Relaxed surfaces of InTlPb2Se4 (C2/m)

Miller indices refer to the conventional cell with roughly a = 14.6 Å, b = 4.2 Å, c = 7.5 Å, beta = 101.0°. A slab's termination, or an adsorbate's site, needn't be the most stable one. Unless it was free, the lattice is the bulk crystal's, which may come from another functional.

A (001) slab (4 In, 8 Pb, 16 Se and 4 Tl atoms), relaxed in r2SCAN:
32
Lattice="7.3528 0 0 -2.4004 8.0522 0 0 0 30.0573" pbc="T T F"
Tl -0.647 6.358 7.526
Se 2.963 0.87 8.612
Se 1.784 4.919 8.603
Pb 4.219 3.428 9.22
Pb 2.989 7.472 9.239
Se -0.327 2.12 10.439
Se -1.513 6.094 10.439
In 1.96 0.605 11.098
In 0.787 4.593 11.101
Se 3.126 3.123 11.78
Se 1.919 7.135 11.815
Pb 5.912 1.761 13.016
Pb 4.703 5.781 13.088
Se 1.003 0.292 13.634
Se -0.189 4.327 13.688
Tl 2.458 2.907 15.049
Tl 1.227 6.959 15.008
Se 5.082 1.522 16.423
Se 3.874 5.539 16.369
Pb 0.174 0.053 17.042
Pb -1.018 4.085 16.969
Se 1.766 2.731 18.242
Se 0.559 6.743 18.278
In 4.126 1.21 18.959
In 2.898 5.273 18.956
Se 5.198 3.772 19.618
Se 4.012 7.747 19.618
Pb 0.696 2.394 20.818
Pb -0.534 6.438 20.837
Se 3.123 0.944 21.445
Se 1.901 4.948 21.454
Tl 4.333 3.508 22.531

A (001) slab (2 In, 4 Pb, 8 Se and 2 Tl atoms), relaxed in r2SCAN with the first 6 atoms held:
16
Lattice="4.2012 0 0 2.1006 7.0464 0 0 0 28.6971" pbc="T T F"
Se 2.101 3.884 11.807
Pb 4.201 6.18 13.039
Se 4.201 1.042 13.668
Tl 2.101 3.175 15.029
Se 4.201 5.308 16.389
Pb 4.201 0.17 17.018
Tl 2.101 1.27 7.472
Se 4.201 3.097 8.636
Pb 2.101 5.13 9.318
Se 2.101 0.271 10.298
In 4.201 2.091 11.194
Se 2.101 2.432 18.127
In 4.201 4.238 19.015
Se 2.101 5.99 19.521
Pb 2.101 1.353 20.81
Se 4.201 3.186 21.418

A (20-1) slab (6 In, 12 Pb, 24 Se and 6 Tl atoms), relaxed in r2SCAN:
48
Lattice="8.4023 0 0 2.1006 9.243 0 0 0 32.3016" pbc="T T F"
Tl 4.183 6.279 7.547
Se 4.205 3.407 8.404
Se 8.385 3.438 8.413
Pb 8.397 0.658 8.708
Pb 4.207 0.534 8.768
Se 2.1 6.489 9.78
Se 6.296 6.529 9.764
In 2.073 3.785 10.15
In 6.318 3.789 10.164
Se 2.1 0.972 10.588
Se 6.302 0.951 10.598
Pb 4.197 6.922 11.718
Pb 8.402 6.932 11.727
Se 4.217 4.06 12.11
Se 8.396 4.072 12.131
Tl 4.194 0.964 13.241
Tl 8.406 0.957 13.253
Se 2.086 7.134 14.303
Se 6.316 7.137 14.31
Pb 2.098 4.279 14.636
Pb 6.302 4.274 14.629
Se 2.102 0.998 15.671
Se 6.297 1.019 15.664
In 4.201 7.516 16.151
In 8.402 7.516 16.151
Se 4.2 4.791 16.631
Se 8.407 4.771 16.638
Pb 4.204 1.51 17.665
Pb 8.402 1.516 17.673
Se 2.087 7.895 17.991
Se 6.316 7.899 17.998
Tl 6.298 4.832 19.048
Tl 2.107 4.825 19.061
Se 2.085 1.73 20.192
Se 6.308 1.718 20.171
Pb 4.206 8.11 20.584
Pb 8.402 8.1 20.575
Se 4.202 4.818 21.713
Se 8.402 4.839 21.703
In 8.386 2.001 22.137
In 4.228 2.005 22.151
Se 2.106 8.503 22.538
Se 6.302 8.544 22.522
Pb 2.095 5.255 23.533
Pb 6.307 5.132 23.593
Se 2.097 2.382 23.898
Se 6.319 2.351 23.889
Tl 4.219 8.753 24.755

A (101) slab (4 In, 8 Pb, 16 Se and 4 Tl atoms), relaxed in r2SCAN:
32
Lattice="4.2012 0 0 0 17.9966 0 0 0 29.6539" pbc="T T F"
Pb 0 0.029 7.157
Se 2.101 16.211 7.596
Se 0 0.608 9.901
In 2.101 16.845 10.222
Pb 2.101 12.603 10.44
Se 0 14.803 10.547
Tl 2.101 8.239 10.583
Se 0 10.353 10.735
Se 2.101 17.07 12.939
Tl 0 1.63 12.974
Pb 0 6.101 13.229
Se 2.101 12.5 13.269
In 0 10.634 13.433
Pb 0 15.092 13.361
Se 2.101 4.132 13.503
Se 2.101 8.694 13.628
Se 0 6.173 16.026
In 2.101 4.233 16.221
Se 0 10.735 16.151
Pb 2.101 17.771 16.293
Se 0 2.367 16.385
Pb 2.101 8.766 16.425
Tl 2.101 13.236 16.68
Se 0 15.794 16.715
Se 2.101 4.514 18.918
Se 2.101 0.063 19.107
Tl 0 6.628 19.071
Pb 0 2.263 19.214
In 0 16.018 19.432
Se 2.101 14.259 19.753
Se 0 16.652 22.058
Pb 2.101 14.838 22.497
